Relaxed point defects in V2C (Pbcn)

Each is one defect in a periodic cell, named by the atoms that it adds and removes. Nearby atoms may have rearranged, and its site needn't be the most stable one. Unless it was free, the lattice is the bulk crystal's, which may come from another functional.

Cu in place of one V atom (C32CuV63), relaxed in r2SCAN:
96
Lattice="9.0222 -5.7379 0 18.0444 0 0 -9.0222 11.4757 10.0048" pbc="T T T"
Cu 10.105 -5.058 0.382
V 14.629 -5.064 0.382
V 19.133 -5.069 0.381
V 23.641 -5.073 0.373
V 5.674 -2.203 0.383
V 10.187 -2.227 0.395
V 14.685 -2.198 0.376
V 19.221 -2.17 0.402
C 9.017 -3.617 1.234
C 13.533 -3.584 1.249
C 6.765 -0.715 1.248
C 11.275 -0.729 1.242
C 18.051 -3.581 1.251
C 22.559 -3.597 1.251
C 15.774 -0.719 1.256
C 20.329 -0.73 1.279
V 7.845 -2.18 2.135
V 12.366 -2.208 2.121
V 16.89 -2.192 2.12
V 21.413 -2.227 2.142
V 3.413 0.668 2.127
V 7.931 0.675 2.122
V 12.439 0.659 2.121
V 16.929 0.677 2.122
V 19.121 -0.653 2.842
V 5.609 -0.672 2.881
V 10.113 -0.679 2.87
V 14.626 -0.676 2.88
V 1.143 2.189 2.87
V 5.669 2.196 2.878
V 10.198 2.209 2.875
V 14.699 2.193 2.884
C 11.275 0.71 3.747
C 20.287 0.716 3.745
C 9.036 3.595 3.749
C 6.767 0.722 3.751
C 15.786 0.713 3.758
C -0.002 3.581 3.75
C 4.51 3.583 3.752
C 13.542 3.588 3.757
V 3.347 2.197 4.627
V 7.869 2.197 4.616
V 12.374 2.189 4.618
V 16.883 2.198 4.632
V -1.094 5.07 4.623
V 3.408 5.052 4.617
V 7.931 5.064 4.628
V 12.438 5.07 4.625
V 5.605 0.672 5.379
V 10.122 0.667 5.381
V 14.627 0.663 5.38
V 19.14 0.667 5.383
V 1.161 3.536 5.381
V 5.672 3.537 5.385
V 10.185 3.537 5.382
V 14.698 3.536 5.381
C 13.543 2.153 6.249
C -2.256 5.021 6.248
C 9.029 2.149 6.252
C 4.506 2.15 6.254
C 18.049 2.151 6.258
C 2.252 5.013 6.254
C 6.77 5.015 6.257
C 11.274 5.019 6.255
V 3.344 3.542 7.134
V 7.864 3.537 7.129
V 12.375 3.542 7.117
V 16.888 3.554 7.125
V -1.1 6.419 7.119
V 3.447 6.397 7.081
V 7.931 6.409 7.125
V 12.434 6.41 7.126
V 1.128 5.083 7.902
V 5.603 5.069 7.888
V 10.112 5.065 7.889
V 14.621 5.073 7.874
V -3.357 7.938 7.888
V 1.164 7.923 7.897
V 5.675 7.941 7.886
V 10.176 7.946 7.898
C -2.265 6.463 8.749
C 2.285 6.486 8.735
C 4.51 9.337 8.748
C 6.771 6.461 8.756
C 11.272 6.462 8.756
C -4.519 9.335 8.764
C 0.008 9.321 8.766
C 9.039 9.357 8.765
V -1.156 7.935 9.619
V 3.364 7.929 9.605
V 7.869 7.947 9.621
V 12.364 7.944 9.631
V -5.613 10.832 9.641
V -1.091 10.81 9.628
V 3.417 10.814 9.621
V 7.854 10.763 9.6

Cu in place of one C atom (C31CuV64), relaxed in r2SCAN:
96
Lattice="9.0222 -5.7379 0 18.0444 0 0 -9.0222 11.4757 10.0048" pbc="T T T"
V 10.287 -1.822 0.05
V 10.024 -5.404 0.188
V 14.608 -5.079 0.392
V 23.664 -5.051 0.385
V 19.152 -4.99 0.358
V 19.2 -2.256 0.365
V 5.69 -2.205 0.369
V 14.676 -2.2 0.389
C 13.508 -3.595 1.247
C 20.305 -0.768 1.243
Cu 10.028 -3.565 1.297
C 18.018 -3.589 1.274
C 22.572 -3.575 1.251
C 6.764 -0.729 1.259
C 15.78 -0.709 1.265
C 11.32 -0.64 1.254
V 7.867 -2.196 2.112
V 12.339 -2.203 2.115
V 16.884 -2.181 2.125
V 21.399 -2.194 2.122
V 3.356 0.679 2.111
V 7.909 0.673 2.125
V 12.455 0.698 2.14
V 16.964 0.677 2.113
V 10.105 -0.673 2.84
V 5.595 -0.665 2.885
V 14.619 -0.657 2.879
V 19.132 -0.645 2.872
V 5.654 2.201 2.867
V 10.175 2.208 2.894
V 14.709 2.214 2.878
V 1.224 2.272 3.418
C 11.262 0.712 3.742
C 15.794 0.733 3.74
C 4.498 3.583 3.732
C 6.744 0.737 3.752
C 20.332 0.661 3.811
C 9.027 3.611 3.752
C 13.539 3.583 3.755
C -0.074 3.682 3.797
V 7.855 2.206 4.611
V 12.368 2.193 4.621
V 16.855 2.225 4.635
V -1.136 5.095 4.644
V 3.397 5.053 4.603
V 7.924 5.084 4.621
V 3.392 2.176 4.653
V 12.454 5.055 4.651
V 5.608 0.67 5.395
V 10.111 0.684 5.367
V 14.613 0.677 5.367
V 5.666 3.55 5.364
V 10.175 3.529 5.386
V 14.676 3.541 5.397
V 19.129 0.654 5.454
V 1.084 3.581 5.484
C 9.013 2.139 6.247
C 2.274 5.026 6.227
C 6.744 5.024 6.238
C 4.53 2.15 6.268
C 13.515 2.149 6.257
C 17.996 2.125 6.278
C 11.3 4.983 6.26
C 15.767 5.017 6.275
V 3.35 3.53 7.114
V 7.833 3.527 7.087
V 16.846 3.517 7.139
V -1.088 6.39 7.132
V 3.415 6.387 7.114
V 7.879 6.413 7.127
V 12.443 6.401 7.117
V 12.341 3.518 7.154
V 1.082 5.002 7.819
V 10.097 5.114 7.846
V 5.591 5.065 7.872
V 14.621 5.066 7.903
V -3.343 7.934 7.879
V 1.14 7.923 7.884
V 5.649 7.929 7.888
V 10.17 7.934 7.882
C 2.255 6.417 8.711
C 11.297 6.488 8.732
C -4.496 9.318 8.744
C -0.071 9.338 8.67
C -2.247 6.474 8.76
C 6.735 6.453 8.762
C 4.493 9.314 8.772
C 8.995 9.297 8.753
V -1.133 7.916 9.643
V 3.306 7.922 9.629
V 7.843 7.917 9.644
V 12.392 7.938 9.623
V 7.86 10.745 9.605
V -5.588 10.784 9.611
V -1.109 10.814 9.619
V 3.459 10.855 9.623

Al in place of one V atom (AlC32V63), relaxed in r2SCAN:
96
Lattice="9.0222 -5.7379 0 18.0444 0 0 -9.0222 11.4757 10.0048" pbc="T T T"
Al 10.104 -5.051 0.386
V 14.639 -5.062 0.381
V 19.14 -5.066 0.383
V 23.641 -5.072 0.378
V 5.679 -2.201 0.384
V 10.179 -2.205 0.376
V 14.683 -2.199 0.379
V 19.227 -2.182 0.398
C 13.534 -3.593 1.245
C 6.769 -0.713 1.248
C 11.278 -0.727 1.249
C 9.001 -3.551 1.257
C 18.051 -3.583 1.251
C 22.563 -3.597 1.254
C 15.776 -0.721 1.258
C 20.335 -0.735 1.27
V 12.362 -2.216 2.118
V 16.893 -2.193 2.122
V 21.413 -2.221 2.133
V 3.417 0.658 2.119
V 7.932 0.676 2.122
V 12.442 0.662 2.123
V 16.946 0.678 2.114
V 7.842 -2.175 2.154
V 5.611 -0.67 2.883
V 10.116 -0.673 2.88
V 14.629 -0.675 2.88
V 19.13 -0.661 2.863
V 1.139 2.189 2.879
V 5.671 2.194 2.879
V 10.196 2.201 2.878
V 14.7 2.196 2.886
C 2.253 0.719 3.749
C 4.51 3.583 3.748
C 6.771 0.722 3.752
C 11.279 0.714 3.751
C 15.794 0.716 3.751
C 0 3.591 3.763
C 9.033 3.591 3.751
C 13.541 3.589 3.757
V 3.35 2.198 4.627
V 7.867 2.202 4.621
V 12.377 2.194 4.622
V 16.883 2.199 4.636
V -1.089 5.076 4.632
V 3.412 5.056 4.617
V 7.932 5.068 4.627
V 12.445 5.072 4.627
V 5.61 0.676 5.381
V 10.123 0.67 5.385
V 14.632 0.669 5.379
V 19.143 0.668 5.384
V 1.166 3.538 5.386
V 5.674 3.541 5.381
V 10.189 3.54 5.38
V 14.701 3.54 5.383
C 13.544 2.154 6.25
C 4.512 2.152 6.252
C 9.03 2.152 6.252
C 18.053 2.154 6.26
C -2.255 5.025 6.254
C 2.258 5.016 6.256
C 6.77 5.017 6.254
C 11.28 5.021 6.255
V 3.351 3.541 7.131
V 7.864 3.538 7.126
V 12.375 3.54 7.119
V 16.89 3.553 7.128
V -1.093 6.418 7.126
V 3.445 6.4 7.098
V 7.932 6.411 7.12
V 12.439 6.411 7.127
V 1.126 5.088 7.9
V 5.61 5.069 7.886
V 10.117 5.071 7.887
V 14.621 5.073 7.878
V -3.35 7.938 7.883
V 1.174 7.942 7.885
V 5.677 7.942 7.883
V 10.184 7.947 7.896
C 2.289 6.47 8.737
C 4.511 9.334 8.75
C -2.265 6.463 8.752
C 6.774 6.464 8.753
C 11.276 6.462 8.756
C -4.507 9.325 8.758
C 0.001 9.327 8.755
C 9.036 9.349 8.763
V -1.159 7.933 9.631
V 3.358 7.932 9.602
V 7.874 7.946 9.622
V 12.372 7.938 9.632
V -5.589 10.807 9.628
V -1.092 10.813 9.623
V 3.415 10.809 9.625
V 7.854 10.769 9.608

Al in place of one C atom (AlC31V64), relaxed in r2SCAN:
96
Lattice="9.0222 -5.7379 0 18.0444 0 0 -9.0222 11.4757 10.0048" pbc="T T T"
V 10.396 -2.028 0.102
V 10.193 -5.219 0.281
V 14.63 -5.059 0.378
V 23.649 -5.072 0.377
V 19.158 -5.023 0.358
V 5.679 -2.202 0.395
V 14.705 -2.212 0.378
V 19.205 -2.21 0.381
C 11.308 -0.676 1.247
C 15.76 -0.746 1.241
C 13.532 -3.593 1.252
C 18.047 -3.592 1.252
C 22.562 -3.593 1.251
Al 9.025 -3.468 1.252
C 6.741 -0.676 1.256
C 20.334 -0.746 1.262
V 12.371 -2.202 2.108
V 16.889 -2.21 2.122
V 21.389 -2.212 2.125
V 3.423 0.666 2.126
V 7.913 0.715 2.145
V 12.442 0.679 2.124
V 16.879 0.519 2.223
V 7.653 -2.028 2.401
V 10.09 -0.681 2.839
V 5.58 -0.65 2.897
V 14.606 -0.69 2.894
V 19.123 -0.654 2.873
V 5.669 2.2 2.881
V 10.185 2.196 2.883
V 14.669 2.183 2.896
V 1.332 2.306 3.141
C 11.265 0.7 3.736
C 4.504 3.579 3.747
C 9.038 3.594 3.747
C 6.748 0.74 3.773
C 15.751 0.711 3.798
C 20.33 0.677 3.775
C -0.001 3.635 3.844
C 13.523 3.575 3.754
V 3.361 2.196 4.633
V 7.865 2.21 4.611
V 12.369 2.18 4.629
V 16.906 2.173 4.648
V 7.929 5.043 4.648
V 3.398 5.05 4.61
V 12.453 5.053 4.641
V -1.097 5.105 4.66
V 5.607 0.668 5.399
V 10.127 0.672 5.366
V 14.613 0.651 5.397
V 19.142 0.659 5.405
V 5.671 3.539 5.384
V 10.198 3.525 5.374
V 14.712 3.525 5.367
V 1.133 3.56 5.462
C 9.032 2.133 6.225
C 2.273 5.024 6.246
C 11.295 5.002 6.246
C 4.514 2.146 6.254
C 18.04 2.133 6.283
C 13.536 2.157 6.254
C 6.755 5.024 6.262
C 15.776 5.002 6.262
V 7.894 3.56 7.046
V 3.357 3.539 7.124
V 12.36 3.525 7.141
V 16.874 3.526 7.134
V -1.092 6.396 7.103
V 3.437 6.389 7.111
V 7.922 6.41 7.141
V 12.443 6.406 7.109
V 10.124 5.105 7.848
V 1.098 5.043 7.86
V 5.629 5.05 7.898
V 14.619 5.053 7.867
V -3.356 7.934 7.875
V 1.144 7.911 7.86
V 5.681 7.918 7.879
V 10.185 7.948 7.897
C 2.299 6.449 8.71
C 15.764 6.416 8.733
C 11.301 6.477 8.735
C 0.006 9.373 8.664
C 6.784 6.438 8.772
C -4.499 9.317 8.76
C 4.526 9.313 8.754
C 9.011 9.332 8.761
V -1.327 8.044 9.368
V 3.381 7.921 9.611
V 7.864 7.934 9.625
V 12.38 7.937 9.627
V -5.578 10.786 9.614
V 3.447 10.825 9.611
V 7.949 10.822 9.635
V -1.063 10.795 9.669

Ta in place of one V atom (C32TaV63), relaxed in r2SCAN:
96
Lattice="9.0222 -5.7379 0 18.0444 0 0 -9.0222 11.4757 10.0048" pbc="T T T"
Ta 10.089 -5.052 0.384
V 14.631 -5.062 0.375
V 19.141 -5.067 0.379
V 23.64 -5.073 0.381
V 5.67 -2.195 0.383
V 10.161 -2.166 0.377
V 14.69 -2.2 0.38
V 19.214 -2.221 0.374
C 13.532 -3.593 1.248
C 6.76 -0.708 1.249
C 18.044 -3.59 1.252
C 22.559 -3.596 1.25
C 8.957 -3.507 1.29
C 20.345 -0.776 1.267
C 11.275 -0.719 1.255
C 15.776 -0.72 1.255
V 12.363 -2.207 2.116
V 16.89 -2.19 2.118
V 21.407 -2.22 2.131
V 3.428 0.658 2.124
V 7.925 0.679 2.124
V 12.435 0.667 2.119
V 16.919 0.684 2.13
V 7.833 -2.167 2.165
V 5.603 -0.667 2.885
V 10.112 -0.665 2.888
V 14.623 -0.673 2.885
V 19.158 -0.684 2.904
V 1.148 2.206 2.901
V 5.673 2.199 2.879
V 10.181 2.193 2.884
V 14.69 2.197 2.886
C 11.28 0.722 3.75
C 4.509 3.584 3.746
C 2.262 0.724 3.754
C 6.766 0.724 3.755
C 15.782 0.721 3.759
C -0.006 3.601 3.771
C 9.022 3.588 3.753
C 13.539 3.59 3.759
V 3.352 2.197 4.621
V 7.863 2.203 4.623
V 12.374 2.197 4.624
V 16.879 2.199 4.634
V -1.091 5.079 4.633
V 3.416 5.064 4.609
V 7.928 5.067 4.62
V 12.443 5.069 4.628
V 5.608 0.674 5.384
V 10.122 0.674 5.381
V 14.631 0.669 5.385
V 19.141 0.669 5.385
V 1.163 3.535 5.386
V 5.671 3.541 5.378
V 10.185 3.541 5.384
V 14.703 3.543 5.382
C 4.512 2.148 6.25
C 13.543 2.156 6.249
C 2.266 5.011 6.235
C 9.024 2.147 6.253
C 18.046 2.145 6.255
C -2.253 5.025 6.259
C 6.769 5.014 6.251
C 11.28 5.017 6.254
V 3.354 3.534 7.119
V 7.864 3.538 7.119
V 12.377 3.541 7.119
V 16.885 3.538 7.121
V -1.088 6.41 7.137
V 3.442 6.392 7.092
V 7.93 6.405 7.119
V 12.44 6.409 7.124
V 1.106 5.049 7.859
V 5.613 5.063 7.882
V 10.116 5.069 7.882
V 14.624 5.071 7.882
V -3.35 7.933 7.878
V 1.171 7.947 7.875
V 5.68 7.938 7.879
V 10.184 7.931 7.881
C 2.308 6.446 8.692
C 6.769 6.458 8.749
C -4.505 9.316 8.749
C -0.011 9.331 8.748
C 4.515 9.328 8.75
C 11.279 6.455 8.754
C 15.779 6.462 8.758
C 9.023 9.321 8.751
V 3.365 7.935 9.61
V 7.867 7.929 9.623
V 12.377 7.926 9.622
V -1.202 7.962 9.634
V -5.577 10.793 9.615
V -1.098 10.814 9.626
V 3.41 10.797 9.624
V 7.885 10.775 9.61

Ta in place of one C atom (C31TaV64), relaxed in r2SCAN:
96
Lattice="9.0222 -5.7379 0 18.0444 0 0 -9.0222 11.4757 10.0048" pbc="T T T"
V 10.013 -5.196 0.21
V 10.237 -2.05 0.195
V 14.585 -5.077 0.334
V 19.121 -5.032 0.329
V 14.668 -2.228 0.338
V 23.613 -5.083 0.373
V 5.628 -2.189 0.359
V 19.178 -2.247 0.365
C 13.53 -3.605 1.222
C 18.014 -3.608 1.25
C 22.533 -3.582 1.214
C 15.715 -0.777 1.241
C 6.692 -0.695 1.233
C 20.25 -0.744 1.194
C 11.265 -0.646 1.208
V 12.431 -2.083 2.005
V 3.353 0.687 2.041
V 16.86 -2.218 2.109
V 21.366 -2.189 2.081
V 7.768 -2.111 2.128
V 16.844 0.586 2.059
V 7.875 0.68 2.103
V 12.419 0.716 2.108
Ta 0.889 2.032 2.192
V 10.103 -0.648 2.839
V 5.682 2.231 2.848
V 14.571 -0.679 2.889
V 19.115 -0.662 2.853
V 5.524 -0.599 2.884
V 10.163 2.229 2.873
V 14.668 2.209 2.85
C 6.783 0.724 3.746
C 15.757 0.722 3.717
C 2.192 0.842 3.684
C 11.251 0.752 3.73
C 0.076 3.514 3.677
C 8.991 3.605 3.733
C 13.519 3.591 3.715
C 4.416 3.54 3.763
V 2.201 3.023 3.919
V 3.869 1.697 4.565
V 7.866 2.194 4.61
V 12.362 2.212 4.6
V 16.9 2.191 4.565
V -1.103 5.037 4.576
V 12.335 4.979 4.557
V 3.37 5.095 4.608
V 7.903 5.077 4.599
V 5.72 0.642 5.424
V 10.117 0.733 5.369
V 14.634 0.69 5.36
V 19.197 0.723 5.376
V 5.654 3.536 5.379
V 14.669 3.549 5.357
V 10.13 3.559 5.376
V 0.9 3.768 5.583
C 18.003 2.099 6.247
C 13.515 2.153 6.227
C 6.749 5.007 6.229
C 11.25 5.001 6.238
C 4.594 2.108 6.324
C 8.995 2.146 6.255
C 15.815 4.959 6.265
C 2.258 5.07 6.263
V 3.332 3.495 7.056
V 7.82 3.512 7.12
V 12.343 3.525 7.117
V 16.854 3.482 7.129
V -1.061 6.351 7.133
V 3.415 6.407 7.121
V 7.899 6.386 7.113
V 12.444 6.361 7.105
V 5.576 5.055 7.847
V 1.085 5.05 7.904
V 14.629 5.05 7.893
V 10.082 5.07 7.863
V -3.332 7.932 7.928
V 1.141 7.935 7.871
V 5.645 7.919 7.857
V 10.174 7.925 7.874
C 6.738 6.436 8.731
C 2.269 6.469 8.715
C 11.268 6.463 8.712
C -4.545 9.327 8.713
C -0.068 9.293 8.725
C 4.48 9.307 8.733
C -2.244 6.466 8.765
C 8.991 9.306 8.751
V 3.293 7.935 9.624
V 7.839 7.903 9.617
V 12.35 7.941 9.592
V 7.851 10.748 9.612
V -5.628 10.789 9.593
V -1.127 10.781 9.617
V 3.422 10.831 9.586
V -1.136 7.887 9.741

Nb in place of one V atom (C32NbV63), relaxed in r2SCAN:
96
Lattice="9.0222 -5.7379 0 18.0444 0 0 -9.0222 11.4757 10.0048" pbc="T T T"
Nb 10.089 -5.053 0.383
V 14.634 -5.06 0.376
V 19.143 -5.066 0.38
V 23.641 -5.072 0.382
V 5.671 -2.193 0.385
V 10.161 -2.163 0.38
V 14.691 -2.199 0.381
V 19.22 -2.224 0.378
C 13.533 -3.593 1.249
C 6.762 -0.706 1.25
C 18.047 -3.59 1.253
C 22.561 -3.595 1.251
C 8.956 -3.504 1.293
C 20.351 -0.777 1.268
C 11.277 -0.719 1.256
C 15.778 -0.718 1.257
V 12.365 -2.206 2.116
V 16.894 -2.188 2.118
V 21.41 -2.221 2.134
V 3.432 0.657 2.126
V 7.927 0.681 2.125
V 12.437 0.667 2.119
V 16.917 0.689 2.132
V 7.834 -2.164 2.169
V 5.606 -0.665 2.886
V 10.115 -0.663 2.89
V 14.625 -0.672 2.887
V 19.162 -0.685 2.904
V 1.148 2.208 2.904
V 5.675 2.2 2.879
V 10.182 2.194 2.885
V 14.692 2.199 2.887
C 11.283 0.723 3.75
C 4.511 3.584 3.746
C 2.263 0.725 3.753
C 6.769 0.726 3.757
C 15.784 0.723 3.761
C -0.004 3.603 3.774
C 9.025 3.59 3.754
C 13.542 3.591 3.761
V 3.354 2.197 4.622
V 7.865 2.205 4.624
V 12.377 2.198 4.625
V 16.881 2.202 4.636
V -1.088 5.082 4.635
V 3.419 5.065 4.608
V 7.931 5.069 4.621
V 12.445 5.07 4.628
V 5.61 0.676 5.385
V 10.125 0.676 5.381
V 14.634 0.67 5.387
V 19.144 0.67 5.385
V 1.165 3.536 5.387
V 5.673 3.543 5.379
V 10.188 3.542 5.384
V 14.707 3.544 5.383
C 13.547 2.158 6.249
C 2.271 5.012 6.234
C 4.515 2.15 6.25
C 9.027 2.149 6.253
C 18.049 2.146 6.256
C -2.249 5.027 6.261
C 6.773 5.015 6.252
C 11.283 5.019 6.255
V 3.357 3.535 7.119
V 7.867 3.539 7.121
V 12.38 3.543 7.119
V 16.89 3.541 7.123
V -1.084 6.413 7.139
V 3.448 6.392 7.088
V 7.934 6.407 7.121
V 12.442 6.41 7.125
V 1.112 5.049 7.855
V 5.616 5.064 7.884
V 10.118 5.07 7.883
V 14.627 5.073 7.883
V -3.348 7.935 7.879
V 1.175 7.948 7.874
V 5.684 7.941 7.88
V 10.187 7.933 7.882
C 2.314 6.447 8.689
C -4.502 9.318 8.75
C -2.263 6.465 8.76
C 6.772 6.46 8.75
C 11.281 6.456 8.754
C -0.008 9.329 8.75
C 4.518 9.33 8.75
C 9.03 9.328 8.755
V 3.369 7.936 9.609
V 7.871 7.931 9.623
V 12.379 7.927 9.623
V -1.205 7.968 9.638
V -5.575 10.796 9.616
V -1.094 10.815 9.627
V 3.411 10.798 9.625
V 7.884 10.776 9.612

Nb in place of one C atom (C31NbV64), relaxed in r2SCAN:
96
Lattice="9.0222 -5.7379 0 18.0444 0 0 -9.0222 11.4757 10.0048" pbc="T T T"
V 10.016 -5.184 0.217
V 10.234 -2.056 0.196
V 14.588 -5.076 0.336
V 19.12 -5.032 0.33
V 14.67 -2.226 0.339
V 23.613 -5.082 0.373
V 5.627 -2.187 0.36
V 19.178 -2.244 0.367
C 13.532 -3.606 1.221
C 22.532 -3.581 1.217
C 15.718 -0.772 1.242
C 6.694 -0.696 1.235
C 20.251 -0.741 1.196
C 11.26 -0.649 1.21
C 18.013 -3.606 1.25
V 12.438 -2.078 1.995
V 3.361 0.682 2.044
V 16.859 -2.216 2.11
V 21.367 -2.19 2.086
V 7.773 -2.117 2.12
V 16.851 0.591 2.059
V 7.874 0.68 2.104
V 12.418 0.716 2.11
Nb 0.892 2.021 2.178
V 10.099 -0.642 2.841
V 14.572 -0.679 2.889
V 19.118 -0.671 2.853
V 5.527 -0.601 2.886
V 5.68 2.231 2.85
V 10.163 2.228 2.873
V 14.67 2.208 2.851
C 6.781 0.726 3.747
C 15.76 0.722 3.717
C 2.202 0.822 3.689
C 11.251 0.751 3.732
C 0.063 3.524 3.677
C 8.991 3.602 3.734
C 13.521 3.588 3.717
C 4.413 3.538 3.76
V 2.182 3.003 3.881
V 3.858 1.706 4.572
V 7.864 2.194 4.611
V 12.363 2.208 4.602
V 16.901 2.195 4.567
V -1.105 5.043 4.581
V 12.343 4.976 4.566
V 3.362 5.083 4.605
V 7.905 5.078 4.598
V 5.714 0.645 5.424
V 10.115 0.73 5.371
V 14.634 0.689 5.359
V 19.199 0.723 5.376
V 5.652 3.538 5.379
V 14.671 3.547 5.358
V 10.132 3.557 5.377
V 0.912 3.756 5.572
C 18.005 2.101 6.248
C 13.516 2.152 6.228
C 6.749 5.008 6.229
C 11.251 5.001 6.241
C 4.593 2.111 6.327
C 8.995 2.147 6.254
C 15.814 4.962 6.266
C 2.255 5.065 6.263
V 3.332 3.496 7.06
V 7.822 3.515 7.118
V 12.343 3.524 7.119
V 16.856 3.486 7.129
V -1.064 6.355 7.134
V 3.414 6.405 7.117
V 7.9 6.388 7.113
V 12.444 6.363 7.109
V 5.577 5.056 7.848
V 1.084 5.052 7.904
V 10.082 5.071 7.863
V 14.627 5.051 7.892
V -3.331 7.934 7.929
V 1.141 7.935 7.871
V 5.647 7.919 7.858
V 10.173 7.926 7.877
C 6.739 6.437 8.731
C 2.269 6.468 8.714
C 11.267 6.464 8.715
C -4.545 9.328 8.715
C -0.066 9.298 8.722
C 4.481 9.307 8.734
C -2.247 6.463 8.764
C 8.991 9.309 8.752
V 3.295 7.932 9.624
V 7.839 7.905 9.617
V 12.349 7.942 9.594
V -5.63 10.79 9.593
V -1.126 10.783 9.617
V 3.419 10.829 9.587
V 7.854 10.754 9.614
V -1.146 7.896 9.724

Bi in place of one V atom (BiC32V63), relaxed in r2SCAN:
96
Lattice="9.0222 -5.7379 0 18.0444 0 0 -9.0222 11.4757 10.0048" pbc="T T T"
V 19.138 -5.076 0.377
V 23.636 -5.084 0.379
Bi 9.993 -5.022 0.379
V 14.63 -5.047 0.366
V 5.661 -2.191 0.39
V 10.139 -2.168 0.386
V 14.685 -2.202 0.369
V 19.262 -2.249 0.385
C 13.521 -3.589 1.243
C 18.051 -3.592 1.248
C 22.572 -3.618 1.249
C 6.736 -0.68 1.246
C 20.437 -0.882 1.293
C 11.26 -0.731 1.254
C 15.779 -0.716 1.26
C 8.796 -3.319 1.356
V 12.353 -2.207 2.119
V 16.904 -2.184 2.112
V 3.417 0.634 2.096
V 12.432 0.649 2.112
V 7.922 0.699 2.13
V 21.438 -2.28 2.163
V 16.887 0.721 2.153
V 7.746 -2.086 2.283
V 10.102 -0.661 2.897
V 14.621 -0.685 2.879
V 19.15 -0.681 2.875
V 5.584 -0.647 2.891
V 1.079 2.214 2.907
V 5.666 2.196 2.869
V 10.187 2.189 2.883
V 14.683 2.189 2.903
C 2.247 0.731 3.727
C 11.281 0.717 3.743
C 4.51 3.567 3.742
C 9.038 3.592 3.747
C 6.762 0.732 3.763
C 15.776 0.712 3.768
C -0.015 3.619 3.817
C 13.548 3.592 3.776
V 3.347 2.185 4.616
V 7.871 2.21 4.617
V 12.377 2.191 4.628
V 3.413 5.046 4.579
V 7.937 5.064 4.623
V 12.436 5.075 4.62
V 16.867 2.199 4.67
V -1.084 5.105 4.661
V 5.613 0.677 5.392
V 10.134 0.671 5.379
V 14.635 0.658 5.384
V 19.139 0.664 5.374
V 1.173 3.52 5.396
V 5.674 3.537 5.376
V 10.191 3.539 5.381
V 14.72 3.545 5.378
C 4.511 2.143 6.243
C 9.038 2.145 6.25
C 13.561 2.169 6.242
C 2.285 4.994 6.211
C 11.281 5.02 6.249
C 18.056 2.141 6.269
C -2.254 5.03 6.272
C 6.778 5.006 6.251
V 3.519 6.345 7.015
V 3.357 3.515 7.117
V 7.87 3.529 7.118
V 12.374 3.535 7.116
V 16.897 3.551 7.129
V -1.085 6.421 7.129
V 7.939 6.398 7.117
V 12.443 6.399 7.124
V 1.169 5.044 7.845
V 5.629 5.053 7.883
V 10.113 5.064 7.878
V 14.629 5.073 7.891
V -3.353 7.927 7.875
V 1.184 7.949 7.876
V 5.691 7.943 7.871
V 10.19 7.931 7.888
C 2.425 6.441 8.57
C 6.777 6.464 8.744
C -4.502 9.301 8.745
C 4.508 9.319 8.745
C 11.278 6.441 8.752
C -2.259 6.473 8.76
C -0.022 9.336 8.752
C 9.055 9.33 8.756
V 3.348 7.914 9.592
V 7.874 7.944 9.617
V 12.374 7.908 9.625
V -5.548 10.783 9.603
V -1.098 10.836 9.634
V 3.406 10.786 9.623
V 7.857 10.753 9.595
V -1.266 8.02 9.653

Bi in place of one C atom (BiC31V64), relaxed in r2SCAN:
96
Lattice="9.0222 -5.7379 0 18.0444 0 0 -9.0222 11.4757 10.0048" pbc="T T T"
V 14.606 -5.071 0.396
V 23.636 -5.052 0.393
V 19.148 -4.995 0.363
V 19.261 -2.338 0.418
V 5.697 -2.199 0.366
V 14.643 -2.211 0.384
C 13.493 -3.602 1.245
C 20.325 -0.797 1.249
Bi 9.917 -3.737 1.276
C 18.006 -3.608 1.296
C 22.582 -3.565 1.254
C 6.761 -0.718 1.259
C 15.707 -0.744 1.281
C 11.325 -0.634 1.27
V 12.355 -2.18 2.116
V 16.891 -2.185 2.125
V 21.413 -2.202 2.134
V 16.85 0.617 2.131
V 3.386 0.652 2.127
V 7.901 0.677 2.133
V 12.453 0.718 2.141
V 7.834 -2.159 2.186
V 5.595 -0.656 2.895
V 14.596 -0.657 2.901
V 10.098 -0.64 2.853
V 19.117 -0.615 2.861
V 5.665 2.199 2.852
V 10.175 2.22 2.917
V 14.714 2.22 2.885
V 1.401 2.462 3.598
C 11.268 0.723 3.74
C 4.532 3.569 3.735
C 9.035 3.635 3.748
C 6.744 0.747 3.759
C 15.774 0.733 3.768
C 20.341 0.657 3.809
C 13.549 3.582 3.763
C -0.082 3.714 3.854
V 3.491 2.105 4.625
V 7.861 2.22 4.602
V 12.375 2.193 4.626
V 3.374 5.017 4.561
V 7.928 5.09 4.635
V 16.864 2.228 4.666
V 12.451 5.041 4.659
V -1.142 5.118 4.665
V 5.616 0.678 5.403
V 10.12 0.7 5.356
V 14.612 0.678 5.376
V 10.176 3.541 5.382
V 14.688 3.547 5.399
V 5.683 3.55 5.372
V 19.145 0.685 5.458
V 1.065 3.604 5.546
C 9.015 2.147 6.231
C 2.326 5.034 6.187
C 6.741 5.037 6.246
C 4.556 2.149 6.287
C 17.999 2.135 6.313
C 13.523 2.164 6.258
C 11.301 4.994 6.254
C 15.765 5.021 6.287
V 3.359 3.519 7.099
V 7.828 3.533 7.065
V -1.084 6.401 7.132
V 3.44 6.379 7.091
V 7.874 6.433 7.133
V 12.444 6.404 7.118
V 12.33 3.52 7.154
V 16.854 3.542 7.171
V 1.11 4.996 7.727
V 10.084 5.138 7.817
V 5.599 5.075 7.881
V 14.597 5.079 7.888
V 1.132 7.906 7.865
V 5.654 7.939 7.891
V -3.339 7.95 7.89
V 10.161 7.953 7.931
C -0.079 9.36 8.632
C 2.276 6.392 8.664
C 11.297 6.492 8.733
C 15.752 6.465 8.748
C -4.497 9.328 8.74
C 6.741 6.467 8.773
C 4.487 9.317 8.763
C 9.046 9.402 8.818
V -1.207 7.955 9.549
V 3.311 7.906 9.596
V 7.872 7.915 9.635
V 12.409 7.927 9.616
V 7.705 10.677 9.59
V -5.563 10.788 9.621
V -1.117 10.822 9.619
V 3.472 10.864 9.627
V 1.332 9.74 9.923
V 0.901 5.687 9.959
